Relaxed surfaces of IrNi2 (Immm)

Miller indices refer to the conventional cell with roughly a = 2.6 Å, b = 3.6 Å, c = 7.6 Å. A slab's termination, or an adsorbate's site, needn't be the most stable one. Unless it was free, the lattice is the bulk crystal's, which may come from another functional.

A (110) slab (4 Ir and 8 Ni atoms, net moment 7.7 μB), relaxed in RPBE:
12
Lattice="4.4912 0 0 -2.2122 3.9086 0 0 0 20.7513" pbc="T T F"
Ir 0.002 0.003 7.212
Ni 2.266 1.315 7.188
Ni 0.028 2.62 7.188
Ni 3.008 0.025 9.324
Ir 0.782 1.342 9.288
Ni -1.46 2.631 9.324
Ni 1.531 0.057 11.427
Ni -0.705 1.36 11.427
Ir 1.544 2.649 11.463
Ir 0.046 0.078 13.54
Ni 2.298 1.37 13.563
Ni 0.06 2.675 13.563

A (110) slab with H added as an adsorbate (1 H, 12 Ir and 24 Ni atoms, net moment 22.7 μB), relaxed in RPBE with the first 18 atoms held:
37
Lattice="-6.7034 3.9086 0 -0.0667 -7.8171 0 0 0 20.7513" pbc="T T F"
Ni -2.292 -6.502 5.938
Ni -4.529 -5.197 5.938
Ni -4.504 -2.593 5.938
Ni -6.742 -1.288 5.938
Ni -2.25 -1.288 5.938
Ni -6.716 1.315 5.938
Ir -6.768 -3.905 5.962
Ir -2.277 -3.905 5.962
Ir -4.489 0.003 5.962
Ir -5.988 -2.567 8.038
Ir -1.497 -2.567 8.038
Ir -3.709 1.342 8.038
Ni -1.526 -5.186 8.074
Ni -3.762 -3.883 8.074
Ni -3.739 -1.278 8.074
Ni -5.974 0.025 8.074
Ni -1.483 0.025 8.074
Ni -5.951 2.631 8.074
Ni -0.77 -6.464 10.179
Ir -3.012 -5.172 10.216
Ni -5.237 -3.854 10.164
Ni -0.749 -3.853 10.175
Ni -2.98 -2.541 10.184
Ir -5.227 -1.266 10.211
Ir -0.733 -1.253 10.216
Ni -2.963 0.057 10.174
Ni -5.198 1.36 10.172
Ni -2.275 -6.434 12.328
Ni -4.5 -5.142 12.304
Ir -6.703 -3.832 12.323
Ir -2.235 -3.829 12.288
Ni -4.473 -2.537 12.31
Ni -6.712 -1.223 12.314
Ni -2.235 -1.243 12.336
Ir -4.468 0.079 12.282
Ni -6.686 1.36 12.309
H -1.358 0.047 13.317

A (110) slab with H added as an adsorbate (1 H, 12 Ir and 24 Ni atoms, net moment 21.7 μB), relaxed in RPBE with the first 18 atoms held:
37
Lattice="-6.7034 3.9086 0 -0.0667 -7.8171 0 0 0 20.7513" pbc="T T F"
Ni -2.292 -6.502 5.938
Ni -4.529 -5.197 5.938
Ni -4.504 -2.593 5.938
Ni -6.742 -1.288 5.938
Ni -2.25 -1.288 5.938
Ni -6.716 1.315 5.938
Ir -6.768 -3.905 5.962
Ir -2.277 -3.905 5.962
Ir -4.489 0.003 5.962
Ir -5.988 -2.567 8.038
Ir -1.497 -2.567 8.038
Ir -3.709 1.342 8.038
Ni -1.526 -5.186 8.074
Ni -3.762 -3.883 8.074
Ni -3.739 -1.278 8.074
Ni -5.974 0.025 8.074
Ni -1.483 0.025 8.074
Ni -5.951 2.631 8.074
Ni -0.773 -6.462 10.161
Ir -3.016 -5.172 10.214
Ni -5.243 -3.856 10.161
Ni -0.748 -3.853 10.184
Ni -2.985 -2.549 10.184
Ir -5.232 -1.271 10.217
Ir -0.733 -1.257 10.218
Ni -2.959 0.053 10.171
Ni -5.2 1.359 10.171
Ni -2.259 -6.442 12.306
Ni -4.493 -5.139 12.306
Ir -6.715 -3.815 12.341
Ir -2.233 -3.83 12.29
Ni -4.471 -2.537 12.32
Ni -6.709 -1.232 12.32
Ni -2.231 -1.239 12.304
Ir -4.445 0.08 12.283
Ni -6.683 1.357 12.304
H -0.115 -0.197 13.905

A (110) slab with S added as an adsorbate (12 Ir, 24 Ni and 1 S atoms, net moment 21.9 μB), relaxed in RPBE with the first 18 atoms held:
37
Lattice="-6.7034 3.9086 0 -0.0667 -7.8171 0 0 0 20.7513" pbc="T T F"
Ni -2.292 -6.502 5.938
Ni -4.529 -5.197 5.938
Ni -4.504 -2.593 5.938
Ni -6.742 -1.288 5.938
Ni -2.25 -1.288 5.938
Ni -6.716 1.315 5.938
Ir -6.768 -3.905 5.962
Ir -2.277 -3.905 5.962
Ir -4.489 0.003 5.962
Ir -5.988 -2.567 8.038
Ir -1.497 -2.567 8.038
Ir -3.709 1.342 8.038
Ni -1.526 -5.186 8.074
Ni -3.762 -3.883 8.074
Ni -3.739 -1.278 8.074
Ni -5.974 0.025 8.074
Ni -1.483 0.025 8.074
Ni -5.951 2.631 8.074
Ni -0.772 -6.478 10.194
Ir -3.016 -5.172 10.209
Ni -5.247 -3.857 10.165
Ni -0.76 -3.859 10.171
Ni -2.982 -2.544 10.19
Ir -5.226 -1.267 10.207
Ir -0.737 -1.25 10.211
Ni -2.968 0.055 10.182
Ni -5.2 1.354 10.17
Ni -4.528 -5.137 12.286
Ir -2.256 -3.837 12.28
Ni -4.498 -2.555 12.303
Ni -6.72 -1.216 12.302
Ir -4.505 0.073 12.291
Ni -6.698 1.317 12.289
Ni -2.329 -6.407 12.386
Ir -6.701 -3.853 12.364
Ni -2.259 -1.277 12.369
S -1.55 0.067 13.936

A (110) slab with S added as an adsorbate (12 Ir, 24 Ni and 1 S atoms, net moment 21.6 μB), relaxed in RPBE with the first 18 atoms held:
37
Lattice="-6.7034 3.9086 0 -0.0667 -7.8171 0 0 0 20.7513" pbc="T T F"
Ni -2.292 -6.502 5.938
Ni -4.529 -5.197 5.938
Ni -4.504 -2.593 5.938
Ni -6.742 -1.288 5.938
Ni -2.25 -1.288 5.938
Ni -6.716 1.315 5.938
Ir -6.768 -3.905 5.962
Ir -2.277 -3.905 5.962
Ir -4.489 0.003 5.962
Ir -5.988 -2.567 8.038
Ir -1.497 -2.567 8.038
Ir -3.709 1.342 8.038
Ni -1.526 -5.186 8.074
Ni -3.762 -3.883 8.074
Ni -3.739 -1.278 8.074
Ni -5.974 0.025 8.074
Ni -1.483 0.025 8.074
Ni -5.951 2.631 8.074
Ni -0.767 -6.471 10.182
Ir -3.008 -5.172 10.207
Ni -5.253 -3.852 10.179
Ni -0.75 -3.859 10.189
Ni -2.99 -2.554 10.168
Ir -5.237 -1.256 10.211
Ir -0.755 -1.243 10.215
Ni -2.968 0.065 10.181
Ni -5.204 1.365 10.166
Ni -4.498 -5.152 12.298
Ir -2.25 -3.804 12.278
Ni -4.445 -2.533 12.289
Ni -2.247 -1.257 12.292
Ir -4.457 0.078 12.279
Ni -6.684 1.362 12.3
Ni -2.324 -6.443 12.361
Ir -6.663 -3.895 12.371
Ni -6.696 -1.2 12.405
S -0.831 -6.428 13.924

A (110) slab with S added as an adsorbate (12 Ir, 24 Ni and 1 S atoms, net moment 21.9 μB), relaxed in RPBE with the first 18 atoms held:
37
Lattice="-6.7034 3.9086 0 -0.0667 -7.8171 0 0 0 20.7513" pbc="T T F"
Ni -2.292 -6.502 5.938
Ni -4.529 -5.197 5.938
Ni -4.504 -2.593 5.938
Ni -6.742 -1.288 5.938
Ni -2.25 -1.288 5.938
Ni -6.716 1.315 5.938
Ir -6.768 -3.905 5.962
Ir -2.277 -3.905 5.962
Ir -4.489 0.003 5.962
Ir -5.988 -2.567 8.038
Ir -1.497 -2.567 8.038
Ir -3.709 1.342 8.038
Ni -1.526 -5.186 8.074
Ni -3.762 -3.883 8.074
Ni -3.739 -1.278 8.074
Ni -5.974 0.025 8.074
Ni -1.483 0.025 8.074
Ni -5.951 2.631 8.074
Ni -0.763 -6.463 10.18
Ir -3.009 -5.161 10.198
Ni -5.249 -3.848 10.18
Ni -0.739 -3.833 10.195
Ni -2.972 -2.531 10.195
Ir -5.228 -1.264 10.209
Ir -0.72 -1.235 10.182
Ni -2.961 0.047 10.186
Ni -5.204 1.355 10.186
Ni -2.28 -6.426 12.289
Ni -4.47 -5.149 12.289
Ir -2.252 -3.862 12.285
Ni -4.468 -2.538 12.318
Ni -6.712 -1.23 12.318
Ir -4.449 0.073 12.286
Ir -6.697 -3.782 12.36
Ni -2.246 -1.26 12.395
Ni -6.693 1.333 12.395
S -0.714 -1.225 13.967
